Relaxed structures from a DFT study of Co on In's site in In3AlAs4 (P-43m)

They can include metastable forms and reference structures, such as a clean host or a free molecule. Learned potentials proposed many of the starting structures, and made any amorphous part.

A periodic cell (Al6As24CoIn17, atomic moments summing to 1.9 μB), relaxed in r2SCAN+rVV10:
48
Lattice="-5.9727 -5.9727 5.9727 -5.9727 5.9727 5.9727 -5.9727 0 -11.9455" pbc="T T T"
In -8.863 0.051 -8.951
As -7.209 1.546 -7.505
Al -11.929 -5.954 -5.962
Al -11.912 0.001 -5.967
Al -5.981 0.016 -5.977
In -8.871 2.973 -6.008
In -9.041 -3.001 -5.94
As -7.44 -1.419 -4.559
As -10.481 1.452 -4.565
As -4.559 1.436 -4.528
As -10.702 -4.423 -4.433
As -13.161 -1.524 -4.439
Co -11.947 -2.98 -2.986
In -6.001 -2.99 -3.005
In -14.846 -0.059 -3
In -9.043 -0.061 -2.977
In -2.982 0.006 -2.988
In -11.941 2.986 -2.985
In -5.992 2.991 -2.958
As -10.732 -1.528 -1.531
As -16.446 -1.416 -1.409
As -4.55 -1.434 -1.441
As -7.437 1.388 -1.439
As -13.407 1.453 -1.409
As -10.518 4.54 -1.41
In -9.043 -2.98 -0.058
Al -11.982 0 -0.005
Al -5.972 -0.002 0.001
In -8.952 2.971 0.006
As -7.43 -1.447 1.394
As -10.521 1.413 1.427
As -4.514 1.43 1.431
As -7.391 4.531 1.441
As -13.4 -1.396 1.465
In -5.946 -2.98 2.957
In -8.958 -0.017 2.987
In -15.022 0.05 2.974
In -5.934 2.986 3.006
As -7.378 -4.536 4.53
As -4.515 -1.394 4.511
As -13.399 1.429 4.541
As -7.391 1.415 4.543
As -10.488 -1.445 4.58
In -8.871 -2.978 6.027
Al -11.945 -0.001 5.977
In -8.963 2.972 5.961
As -10.478 1.392 7.41
As -7.393 4.537 7.384

A periodic cell (Al6As24CoIn17, atomic moments summing to 3.2 μB), relaxed in r2SCAN+rVV10:
48
Lattice="-5.9727 -5.9727 5.9727 -5.9727 5.9727 5.9727 -5.9727 0 -11.9455" pbc="T T T"
In -8.911 0.042 -8.938
As -7.238 1.564 -7.533
As -10.497 -1.415 -7.405
Al -5.967 0.041 -6.011
In -8.915 2.964 -6.011
Al -11.946 -5.928 -5.931
In -8.997 -3.011 -5.936
Al -11.936 -0.036 -5.931
As -7.4 -1.41 -4.58
As -10.491 1.428 -4.551
As -4.544 1.451 -4.545
As -10.68 -4.402 -4.409
As -13.21 -1.56 -4.413
Co -11.949 -2.983 -2.984
In -14.887 -0.06 -2.995
In -8.999 -0.062 -2.979
In -2.984 0.012 -2.987
In -11.941 2.984 -2.988
In -5.988 2.988 -2.973
As -10.677 -1.559 -1.56
As -16.486 -1.406 -1.391
As -4.545 -1.429 -1.438
As -13.391 1.43 -1.421
As -7.425 1.398 -1.437
As -10.508 4.548 -1.433
In -8.997 -2.968 -0.055
Al -11.948 -0.036 -0.04
Al -5.969 0.004 0.006
In -8.951 2.981 0
As -13.389 -1.414 1.434
As -7.413 -1.439 1.408
As -1.431 -1.427 1.432
As -10.515 1.403 1.403
As -4.54 1.438 1.448
As -7.395 4.54 1.44
In -5.951 -2.984 2.974
In -14.976 0.044 2.96
In -8.957 -0.007 2.987
In -11.945 2.989 2.952
In -5.967 2.99 3.024
As -7.396 -4.522 4.545
As -13.376 1.438 4.525
As -10.503 -1.436 4.567
As -7.396 1.401 4.571
In -8.919 -2.969 6.024
Al -11.948 0.005 5.97
In -8.963 2.981 5.97
As -10.489 1.4 7.409

A periodic cell (Al6As24CoIn17, charge +2), relaxed in r2SCAN+rVV10:
48
Lattice="-5.9727 -5.9727 5.9727 -5.9727 5.9727 5.9727 -5.9727 0 -11.9455" pbc="T T T"
In -8.899 0.058 -8.995
As -7.212 1.636 -7.588
In -8.998 -2.957 -5.96
Al -5.918 0.061 -6.022
In -8.918 3.017 -5.987
Al -11.883 -0.038 -5.938
As -7.389 -1.392 -4.604
As -10.485 1.434 -4.552
As -4.556 1.465 -4.528
As -13.158 -1.631 -4.356
As -10.719 -4.326 -4.345
Co -11.952 -2.973 -2.979
In -14.899 -0.053 -2.953
In -8.98 -0.053 -3.016
In -2.985 0.002 -2.99
In -11.941 2.997 -2.988
In -5.999 2.987 -2.944
As -10.733 -1.629 -1.615
As -16.5 -1.386 -1.364
As -4.546 -1.435 -1.45
As -13.397 1.442 -1.418
As -7.446 1.383 -1.431
As -10.508 4.539 -1.422
In -8.976 -3.02 -0.043
Al -12.005 -0.038 -0.034
Al -5.976 -0.011 -0.009
In -8.942 2.974 0.02
As -7.425 -1.445 1.391
As -10.511 1.368 1.381
As -4.568 1.437 1.448
As -13.405 -1.394 1.47
As -7.391 4.536 1.452
In -5.937 -2.992 2.939
In -11.928 2.983 2.922
In -8.954 -0.024 2.985
In -14.989 0.064 3.024
In -5.979 2.986 3.047
As -7.386 -4.509 4.526
As -4.514 -1.399 4.508
As -13.342 1.439 4.525
As -10.489 -1.44 4.579
As -7.393 1.368 4.588
In -8.968 2.971 5.946
Al -6.029 -5.911 6.023
In -8.938 -3.019 6.01
Al -11.939 -0.011 5.984
As -10.462 1.379 7.401
As -7.408 4.536 7.396

A periodic cell (Al6As24CoIn17, charge +2, atomic moments summing to 1.8 μB), relaxed in r2SCAN+rVV10:
48
Lattice="-5.9727 -5.9727 5.9727 -5.9727 5.9727 5.9727 -5.9727 0 -11.9455" pbc="T T T"
As -7.384 -1.415 -10.521
In -8.876 0.085 -8.989
As -7.198 1.656 -7.518
As -10.46 -1.394 -7.446
As -10.522 4.557 -7.345
In -8.973 -2.994 -5.988
Al -11.887 -0.051 -5.958
Al -5.931 0.064 -5.991
In -8.938 2.985 -5.96
As -7.395 -1.411 -4.605
As -10.505 1.408 -4.534
As -4.556 1.474 -4.524
As -10.736 -4.325 -4.436
As -13.146 -1.634 -4.409
Co -11.933 -2.989 -2.983
In -14.875 -0.104 -2.966
In -9.009 -0.102 -3.004
In -2.984 0.006 -2.994
In -11.944 2.99 -2.986
In -6.015 2.989 -2.944
As -10.765 -1.617 -1.545
As -4.539 -1.428 -1.437
As -13.379 1.411 -1.433
As -7.455 1.366 -1.44
As -10.527 4.563 -1.43
In -8.972 -2.992 -0.019
Al -11.997 -0.038 0.003
Al -5.971 -0.005 -0.004
In -8.949 2.977 -0.005
As -7.41 -1.428 1.41
As -10.515 1.39 1.389
As -4.556 1.447 1.442
As -7.396 4.536 1.436
As -13.426 -1.392 1.481
In -5.925 -2.984 2.942
In -11.926 2.992 2.943
In -8.959 -0.004 2.99
In -15.008 0.09 3.004
In -5.984 2.982 3.031
As -7.383 -4.504 4.517
As -13.362 1.454 4.528
As -10.506 -1.432 4.569
As -7.391 1.378 4.595
Al -6.003 -5.916 5.979
In -8.94 -3.004 5.987
Al -11.945 -0.001 5.978
In -8.966 2.975 5.972
As -10.456 1.367 7.415

A periodic cell (Al6As24CoIn17, charge +2, atomic moments summing to 3.1 μB), relaxed in r2SCAN+rVV10:
48
Lattice="-5.9727 -5.9727 5.9727 -5.9727 5.9727 5.9727 -5.9727 0 -11.9455" pbc="T T T"
In -8.876 0.042 -8.973
As -7.178 1.577 -7.53
As -10.489 -1.38 -7.424
Al -11.907 -0.002 -5.951
Al -5.955 0.011 -5.993
In -8.877 2.97 -6
Al -11.949 -5.956 -5.947
In -9.037 -3.008 -5.947
As -7.414 -1.416 -4.577
As -10.482 1.449 -4.562
As -4.56 1.451 -4.54
As -10.735 -4.39 -4.404
As -13.134 -1.541 -4.403
Co -11.951 -2.989 -2.985
In -14.873 -0.062 -2.985
In -9.021 -0.068 -2.995
In -2.982 0.015 -2.985
In -11.94 2.982 -2.988
In -5.994 2.983 -2.953
As -10.76 -1.547 -1.566
As -16.47 -1.41 -1.394
As -4.549 -1.426 -1.443
As -7.439 1.382 -1.437
As -13.402 1.453 -1.41
As -10.516 4.532 -1.419
In -9.021 -2.979 -0.065
Al -11.987 -0.008 -0.018
Al -5.969 0 0
In -8.945 2.974 0.006
As -7.42 -1.441 1.393
As -10.513 1.396 1.401
As -4.53 1.441 1.444
As -7.394 4.54 1.443
As -13.397 -1.386 1.46
In -5.941 -2.986 2.955
In -15.007 0.046 2.994
In -8.958 -0.019 2.987
In -11.941 2.971 2.954
In -5.967 2.976 3.02
As -7.374 -4.521 4.541
As -13.383 1.44 4.53
As -10.497 -1.437 4.581
As -7.4 1.399 4.567
In -8.894 -2.979 6.033
Al -11.951 0 5.977
In -8.972 2.976 5.961
As -10.478 1.389 7.405
As -7.394 4.532 7.389

A periodic cell (Al6As24CoIn17, charge +4), relaxed in r2SCAN+rVV10:
48
Lattice="-5.9727 -5.9727 5.9727 -5.9727 5.9727 5.9727 -5.9727 0 -11.9455" pbc="T T T"
As -6.776 1.352 -8.02
In -8.68 -2.703 -6.199
Al -5.743 0.047 -6.037
Al -11.953 -0.017 -5.94
In -9.27 3.288 -5.721
As -7.265 -1.298 -4.585
As -10.519 1.379 -4.524
As -13.249 -1.564 -4.407
As -11.108 -4.606 -3.955
Co -11.946 -2.709 -2.986
In -8.931 -0.033 -3.006
In -2.988 0.009 -2.991
In -11.954 2.963 -2.976
In -5.996 2.923 -2.945
As -10.644 -1.565 -1.564
As -10.434 4.47 -1.463
As -4.542 -1.413 -1.446
As -13.389 1.376 -1.428
As -7.424 1.369 -1.404
In -8.898 -2.972 -0.015
Al -11.941 -0.023 -0.03
Al -5.95 -0.01 0.019
Al -0.227 0.056 0.06
In -8.9 2.95 0.05
As -10.468 -4.468 1.421
As -13.338 -1.423 1.441
As -7.376 -1.433 1.433
As -10.49 1.373 1.391
As -7.401 4.556 1.449
As -4.583 1.48 1.463
In -3.023 0.03 2.935
In -11.876 2.986 2.92
In -5.948 -3.048 2.953
In -14.884 0.035 3.036
In -8.963 -0.046 2.984
In -6.045 2.98 3.051
As -7.459 -4.467 4.55
As -10.547 -1.427 4.543
As -4.579 -1.416 4.538
As -13.329 1.481 4.515
As -7.43 1.37 4.58
In -9.017 2.951 5.919
In -9.024 -2.969 5.986
Al -11.966 -0.007 5.965
As -10.489 1.374 7.383
As -7.478 4.469 7.43
In -8.986 -0.038 8.981
As -10.663 -1.295 10.555

A periodic cell (Al6As24CoIn17, charge -2, atomic moments summing to 1.8 μB), relaxed in r2SCAN+rVV10:
48
Lattice="-5.9727 -5.9727 5.9727 -5.9727 5.9727 5.9727 -5.9727 0 -11.9455" pbc="T T T"
In -8.873 0.06 -8.887
As -7.213 1.594 -7.568
As -10.506 -1.402 -7.399
Al -6.045 0.054 -6.024
In -8.877 2.905 -6.035
In -9.027 -3.036 -5.942
Al -11.982 -0.057 -5.901
As -7.45 -1.406 -4.561
As -10.506 1.431 -4.553
As -4.558 1.43 -4.555
As -10.653 -4.47 -4.477
As -13.178 -1.593 -4.372
Co -11.807 -3.007 -3.001
In -6.02 -2.965 -2.997
In -14.841 -0.078 -3.046
In -2.991 0.017 -2.988
In -11.95 2.978 -2.992
In -9.051 -0.061 -2.934
As -10.697 -1.518 -1.516
As -16.44 -1.442 -1.434
As -4.553 -1.426 -1.427
As -13.392 1.431 -1.423
As -7.421 1.414 -1.441
As -10.531 4.56 -1.426
In -9.044 -2.926 -0.06
Al -17.867 0.001 -0.001
Al -11.93 -0.011 -0.018
Al -5.973 0.019 0.016
In -8.968 2.991 -0.007
As -13.39 -1.423 1.425
As -7.417 -1.438 1.417
As -1.43 -1.416 1.423
As -10.526 1.445 1.447
As -4.498 1.422 1.429
As -7.397 4.538 1.439
In -15 0.034 2.923
In -11.956 -2.977 2.986
In -5.96 -2.977 2.995
In -8.964 -0.001 2.995
In -5.932 2.971 2.997
As -13.423 1.435 4.538
As -7.399 -4.541 4.553
As -10.507 -1.439 4.572
As -7.391 1.414 4.557
Al -11.958 0.02 5.964
In -8.959 2.98 5.979
In -8.867 -2.922 6.055
As -10.507 1.413 7.418

A periodic cell (Al6As24CoIn17, charge -4), relaxed in r2SCAN+rVV10:
48
Lattice="-5.9727 -5.9727 5.9727 -5.9727 5.9727 5.9727 -5.9727 0 -11.9455" pbc="T T T"
In -8.878 0.052 -8.833
As -7.135 1.616 -7.642
As -10.517 -1.437 -7.372
In -8.853 2.847 -6.088
Al -6.069 0.034 -6.043
In -9.08 -3.117 -5.878
Al -11.995 -0.08 -5.889
As -7.474 -1.426 -4.571
As -10.503 1.41 -4.567
As -4.561 1.412 -4.58
As -10.796 -4.36 -4.33
As -13.137 -1.644 -4.344
In -14.83 -0.097 -3.078
Co -11.954 -2.981 -3.004
In -6.04 -2.983 -3.017
In -3.001 0.013 -2.996
In -11.955 2.948 -2.996
In -9.085 -0.102 -2.909
As -10.784 -1.654 -1.654
As -7.411 1.416 -1.455
As -16.434 -1.431 -1.417
As -4.574 -1.431 -1.436
As -13.404 1.411 -1.423
As -10.529 4.555 -1.448
In -9.073 -2.904 -0.113
Al -11.911 -0.081 -0.102
Al -5.979 0.03 0.025
In -8.971 2.986 -0.027
Al -17.843 0.028 0.053
As -13.396 -1.442 1.376
As -7.431 -1.43 1.412
As -1.44 -1.42 1.435
As -10.544 1.424 1.404
As -4.493 1.418 1.441
As -7.397 4.54 1.422
In -15.032 0.05 2.844
In -11.959 -2.971 2.951
In -5.984 -2.973 3.004
In -8.97 0.028 2.982
In -5.927 2.991 2.998
As -13.443 1.416 4.515
As -7.405 -4.568 4.56
As -10.511 -1.431 4.55
As -7.391 1.425 4.557
Al -11.961 0.029 5.935
In -8.967 2.988 5.981
In -8.861 -2.91 6.061
As -10.529 1.419 7.41

A periodic cell (Al6As24CoIn17, charge -3, atomic moments summing to 1.2 μB), relaxed in r2SCAN+rVV10:
48
Lattice="-5.9727 -5.9727 5.9727 -5.9727 5.9727 5.9727 -5.9727 0 -11.9455" pbc="T T T"
As -7.404 -1.418 -10.511
In -8.872 0.063 -8.864
As -7.173 1.607 -7.608
As -10.492 -1.413 -7.378
In -8.863 2.88 -6.065
Al -6.04 0.053 -6.038
In -9.049 -3.078 -5.9
Al -11.968 -0.078 -5.886
As -7.449 -1.412 -4.574
As -10.495 1.421 -4.56
As -4.553 1.423 -4.567
As -10.735 -4.417 -4.409
As -13.148 -1.628 -4.351
In -14.832 -0.101 -3.056
Co -11.818 -2.981 -2.97
In -6.009 -2.954 -3.004
In -2.988 0.017 -2.99
In -11.942 2.963 -2.989
In -9.05 -0.083 -2.931
As -10.713 -1.549 -1.543
As -7.409 1.418 -1.455
As -16.441 -1.438 -1.418
As -4.552 -1.416 -1.417
As -13.403 1.426 -1.422
As -10.519 4.567 -1.439
In -9.043 -2.921 -0.077
Al -17.869 0.012 0.022
Al -11.932 -0.024 -0.04
Al -5.977 0.034 0.025
In -8.964 2.988 -0.022
As -13.406 -1.418 1.399
As -7.414 -1.432 1.417
As -10.527 1.444 1.434
As -4.501 1.425 1.442
As -7.395 4.537 1.43
In -15.012 0.064 2.884
In -11.954 -2.962 2.964
In -5.961 -2.972 3.01
In -8.961 0.013 2.992
In -5.934 2.978 3.009
As -13.421 1.441 4.52
As -7.408 -4.546 4.566
As -10.511 -1.425 4.566
As -7.386 1.409 4.57
Al -11.957 0.032 5.954
In -8.96 2.98 5.989
In -8.872 -2.906 6.066
As -10.513 1.411 7.423

A periodic cell (Al6As24CoIn17, charge -1, atomic moments summing to 2.6 μB), relaxed in r2SCAN+rVV10:
48
Lattice="-5.9727 -5.9727 5.9727 -5.9727 5.9727 5.9727 -5.9727 0 -11.9455" pbc="T T T"
In -8.895 0.047 -8.924
As -7.254 1.563 -7.535
As -10.494 -1.41 -7.41
Al -5.995 0.044 -6.014
In -8.899 2.951 -6.015
Al -11.919 -5.928 -5.929
In -9.015 -3.022 -5.933
Al -11.946 -0.042 -5.926
As -7.421 -1.409 -4.573
As -10.495 1.436 -4.554
As -4.546 1.438 -4.544
As -10.661 -4.407 -4.408
As -13.222 -1.558 -4.415
Co -11.944 -2.979 -2.984
In -5.992 -2.984 -3.019
In -14.866 -0.059 -3.011
In -9.02 -0.058 -2.963
In -2.984 0.009 -2.987
In -11.942 2.984 -2.986
In -5.988 2.99 -2.981
As -10.666 -1.556 -1.556
As -16.465 -1.407 -1.398
As -4.548 -1.434 -1.439
As -13.391 1.436 -1.418
As -7.422 1.403 -1.438
As -10.514 4.55 -1.424
In -9.015 -2.957 -0.057
Al -11.94 -0.041 -0.045
Al -5.969 0.007 0.008
In -8.957 2.981 -0.002
As -13.392 -1.411 1.436
As -7.414 -1.442 1.409
As -1.428 -1.426 1.425
As -10.518 1.407 1.411
As -4.524 1.434 1.44
As -7.393 4.535 1.441
In -14.991 0.047 2.949
In -5.952 -2.983 2.98
In -8.957 -0.008 2.987
In -5.947 2.989 3.021
As -7.394 -4.535 4.544
As -13.389 1.433 4.533
As -10.502 -1.441 4.565
As -7.394 1.406 4.562
In -8.899 -2.957 6.027
Al -11.947 0.007 5.968
In -8.958 2.981 5.971
As -10.49 1.404 7.41

A periodic cell (Al6As24CoIn17, charge +1, atomic moments summing to 1.2 μB), relaxed in r2SCAN+rVV10:
48
Lattice="-5.9727 -5.9727 5.9727 -5.9727 5.9727 5.9727 -5.9727 0 -11.9455" pbc="T T T"
In -8.859 0.089 -8.986
As -10.454 -1.383 -7.453
As -7.23 1.633 -7.499
In -8.989 -2.989 -5.987
Al -11.884 -0.039 -5.962
Al -5.946 0.063 -5.982
In -8.925 2.99 -5.962
As -7.412 -1.409 -4.592
As -13.354 4.558 -4.56
As -10.699 -4.348 -4.45
As -10.502 1.426 -4.538
As -4.556 1.459 -4.51
As -13.168 -1.611 -4.441
Co -11.933 -2.988 -2.983
In -14.85 -0.101 -2.98
In -9.031 -0.101 -2.996
In -2.985 -0.006 -2.991
In -11.947 2.996 -2.984
In -6.019 2.99 -2.948
As -10.739 -1.597 -1.52
As -16.476 -1.412 -1.387
As -4.543 -1.44 -1.433
As -13.385 1.424 -1.427
As -7.462 1.365 -1.444
As -10.53 4.561 -1.419
In -8.996 -2.993 -0.02
Al -11.998 -0.032 0.003
Al -5.977 -0.007 -0.004
In -8.956 2.975 -0.005
As -7.418 -1.437 1.409
As -10.522 1.397 1.401
As -4.541 1.438 1.429
As -7.396 4.527 1.438
As -13.433 -1.382 1.488
In -5.924 -2.981 2.945
In -8.957 -0.006 2.988
In -15.024 0.095 3.005
In -11.947 2.988 2.953
In -5.963 2.979 3.02
As -7.383 -4.521 4.505
As -13.373 1.445 4.543
As -10.5 -1.439 4.565
As -7.387 1.388 4.581
Al -5.984 -5.916 5.974
In -8.916 -3.003 5.985
Al -11.941 -0.006 5.981
In -8.957 2.973 5.974
As -10.453 1.367 7.418

A periodic cell (Al6As24CoIn17, charge +1, atomic moments summing to 2.5 μB), relaxed in r2SCAN+rVV10:
48
Lattice="-5.9727 -5.9727 5.9727 -5.9727 5.9727 5.9727 -5.9727 0 -11.9455" pbc="T T T"
In -8.875 0.044 -8.964
As -7.182 1.567 -7.524
Al -11.947 -5.948 -5.958
Al -11.906 -0.006 -5.962
Al -5.959 0.02 -5.983
In -8.885 2.981 -6.002
In -9.026 -2.993 -5.943
As -7.419 -1.42 -4.574
As -10.482 1.441 -4.561
As -4.559 1.447 -4.529
As -10.732 -4.398 -4.411
As -13.142 -1.545 -4.413
Co -11.953 -2.981 -2.986
In -14.869 -0.058 -2.986
In -9.021 -0.064 -2.99
In -2.982 0.009 -2.987
In -11.941 2.984 -2.987
In -5.994 2.987 -2.95
As -10.753 -1.55 -1.558
As -16.465 -1.416 -1.397
As -4.551 -1.427 -1.44
As -13.403 1.446 -1.411
As -7.439 1.384 -1.432
As -10.517 4.536 -1.415
In -9.024 -2.988 -0.054
Al -11.985 -0.007 -0.009
Al -5.969 0 0.005
In -8.944 2.973 0.011
As -7.426 -1.442 1.393
As -10.517 1.402 1.41
As -4.528 1.44 1.446
As -7.389 4.539 1.441
As -13.393 -1.398 1.466
In -5.943 -2.982 2.95
In -15.009 0.045 2.985
In -8.957 -0.013 2.985
In -11.951 2.984 2.957
In -5.958 2.987 3.018
As -7.377 -4.524 4.532
As -4.519 -1.397 4.513
As -13.386 1.439 4.527
As -10.492 -1.437 4.58
As -7.394 1.402 4.561
In -8.895 -2.987 6.02
Al -11.95 0 5.972
In -8.971 2.974 5.958
As -10.478 1.388 7.402
As -7.392 4.536 7.386

A periodic cell (Al6As24CoIn17, charge +1, atomic moments summing to 3.8 μB), relaxed in r2SCAN+rVV10:
48
Lattice="-5.9727 -5.9727 5.9727 -5.9727 5.9727 5.9727 -5.9727 0 -11.9455" pbc="T T T"
As -7.403 -1.43 -10.51
In -8.912 0.038 -8.945
As -7.239 1.575 -7.542
As -10.495 -1.4 -7.397
Al -5.964 0.032 -6.02
In -8.912 2.959 -6.01
Al -11.949 -5.935 -5.923
In -9.002 -3.018 -5.938
Al -11.939 -0.035 -5.92
As -7.394 -1.402 -4.579
As -10.49 1.432 -4.554
As -4.545 1.453 -4.558
As -10.678 -4.392 -4.4
As -13.206 -1.558 -4.399
Co -11.947 -2.999 -2.983
In -14.891 -0.06 -2.996
In -8.998 -0.062 -2.978
In -2.983 0.018 -2.985
In -11.941 2.976 -2.989
In -5.987 2.983 -2.977
As -10.683 -1.557 -1.571
As -16.492 -1.397 -1.391
As -4.543 -1.427 -1.44
As -13.391 1.435 -1.417
As -7.422 1.399 -1.439
As -10.51 4.543 -1.438
In -8.996 -2.958 -0.067
Al -11.948 -0.039 -0.049
Al -5.969 0.005 0.004
In -8.954 2.981 -0.007
As -13.391 -1.402 1.43
As -7.407 -1.438 1.407
As -10.511 1.398 1.396
As -4.539 1.441 1.446
As -7.401 4.542 1.441
In -5.95 -2.988 2.976
In -14.974 0.042 2.968
In -8.957 -0.016 2.988
In -11.934 2.974 2.951
In -5.976 2.978 3.023
As -13.375 1.44 4.528
As -7.394 -4.518 4.555
As -10.509 -1.437 4.568
As -7.401 1.398 4.575
In -8.919 -2.959 6.037
Al -11.95 0.004 5.972
In -8.962 2.982 5.974
As -10.491 1.401 7.409

A periodic cell (Al6As24CoIn17, charge +3, atomic moments summing to 1 μB), relaxed in r2SCAN+rVV10:
48
Lattice="-5.9727 -5.9727 5.9727 -5.9727 5.9727 5.9727 -5.9727 0 -11.9455" pbc="T T T"
In -8.912 0.042 -8.995
As -7.188 1.63 -7.58
As -10.539 4.581 -7.336
In -8.972 -2.966 -5.96
Al -5.902 0.047 -6.021
In -8.93 3.007 -5.993
Al -11.884 -0.041 -5.941
As -7.37 -1.398 -4.607
As -10.483 1.416 -4.551
As -4.551 1.474 -4.545
As -13.372 4.534 -4.544
As -10.734 -4.327 -4.361
As -13.146 -1.633 -4.362
Co -11.948 -2.98 -2.98
In -14.912 -0.061 -2.955
In -8.962 -0.06 -3.02
In -2.982 0.005 -2.994
In -11.936 2.979 -2.994
In -5.996 2.978 -2.952
As -10.735 -1.627 -1.614
As -4.54 -1.426 -1.447
As -13.39 1.425 -1.429
As -7.434 1.377 -1.43
As -10.506 4.535 -1.437
In -8.957 -3.016 -0.045
Al -11.993 -0.037 -0.036
Al -5.967 -0.009 -0.005
Al -0.061 0.056 0.044
In -8.935 2.971 0.013
As -7.412 -1.443 1.391
As -10.506 1.367 1.377
As -7.388 4.542 1.444
As -13.393 -1.401 1.454
As -4.568 1.44 1.456
In -5.933 -2.998 2.939
In -11.91 2.984 2.925
In -8.953 -0.025 2.981
In -14.971 0.052 3.014
In -5.99 2.984 3.044
As -7.384 -4.498 4.535
As -4.517 -1.409 4.517
As -13.336 1.442 4.512
As -10.496 -1.438 4.571
As -7.391 1.363 4.588
In -8.969 2.968 5.948
In -8.954 -3.017 6.002
Al -11.941 -0.011 5.974
As -10.467 1.374 7.394

A periodic cell (Al12As48CoIn35, atomic moments summing to 1.9 μB), relaxed in r2SCAN+rVV10:
96
Lattice="5.9727 11.9455 5.9727 5.9727 5.9727 -11.9455 -5.9727 11.9455 -5.9727" pbc="T T T"
As 1.259 19.445 -16.368
In 2.927 17.969 -14.954
In 0.005 14.926 -14.932
As 1.442 16.479 -13.378
As 4.518 19.349 -13.372
As 4.511 25.28 -13.379
In -2.97 14.931 -11.95
Al 0.018 17.935 -11.971
In 2.922 20.938 -11.996
Al 5.972 5.99 -11.918
In 3.061 8.999 -11.897
Al 0.02 11.932 -11.937
Al 5.96 11.911 -11.906
In 2.993 14.92 -11.946
Al 5.955 17.924 -11.946
Al 5.961 23.876 -11.944
As 1.453 13.349 -10.498
As 7.392 13.378 -10.518
As -1.419 16.503 -10.527
As 4.536 16.492 -10.511
As 1.434 19.348 -10.516
As 4.52 22.449 -10.531
As 4.707 10.388 -10.383
In 3.065 6.036 -8.95
Co 5.982 8.948 -8.956
In 0.028 8.96 -8.952
In -2.988 11.943 -8.954
In 3.062 11.905 -8.977
In 5.972 14.937 -8.953
In 8.955 17.939 -8.961
In 0.002 20.901 -8.957
In 5.973 20.913 -8.953
In 2.993 23.895 -8.962
In 8.881 11.896 -8.937
In 0 14.926 -8.949
In 2.987 17.929 -8.947
As 4.723 7.506 -7.516
As 7.237 10.388 -7.52
As 1.456 10.527 -7.406
As -1.46 13.38 -7.369
As 4.553 13.376 -7.39
As 1.424 16.495 -7.393
As 7.411 16.496 -7.403
As 4.557 19.348 -7.388
As 1.437 22.461 -7.402
As 7.432 22.456 -7.39
As 4.56 25.308 -7.394
Al 0.027 5.972 -5.979
In -2.983 8.957 -5.975
In 3.068 8.962 -6.033
Al 0.003 11.943 -5.97
Al 5.993 11.914 -6.001
In 2.992 14.937 -5.968
In 8.961 14.924 -5.975
Al -0.016 17.91 -5.956
Al 5.998 17.925 -5.961
In 2.99 20.902 -5.961
In -3.056 14.919 -5.915
As 1.47 7.421 -4.579
As 7.399 13.362 -4.558
As -1.449 10.536 -4.538
As 4.551 10.527 -4.538
As 1.422 13.385 -4.544
As -1.462 16.486 -4.531
As 4.552 16.503 -4.539
As 10.514 16.481 -4.546
As 1.417 19.351 -4.536
As 7.434 19.363 -4.546
As 4.552 22.461 -4.532
In 0.004 2.986 -2.985
In -2.982 5.982 -2.986
In 2.993 5.978 -2.989
In 0.009 8.97 -2.998
In 2.992 11.966 -2.986
In -0.022 14.929 -2.979
In 5.999 14.946 -2.991
In 2.989 17.928 -2.979
In -0.027 20.896 -2.97
As 1.426 4.549 -1.428
As -1.404 7.387 -1.423
As 4.542 7.401 -1.419
As 1.428 10.533 -1.433
As 4.566 13.385 -1.425
As 1.426 16.491 -1.436
As 7.451 16.518 -1.447
As 4.563 19.349 -1.426
As 1.418 22.468 -1.418
In 2.981 8.965 0.001
Al 5.982 11.939 0.002
In 2.994 14.94 -0.003
As 4.536 10.524 1.432
As 1.42 13.385 1.417
As 7.407 13.377 1.423
As 4.556 16.5 1.425
As 1.424 19.341 1.416
As 4.546 13.377 4.548
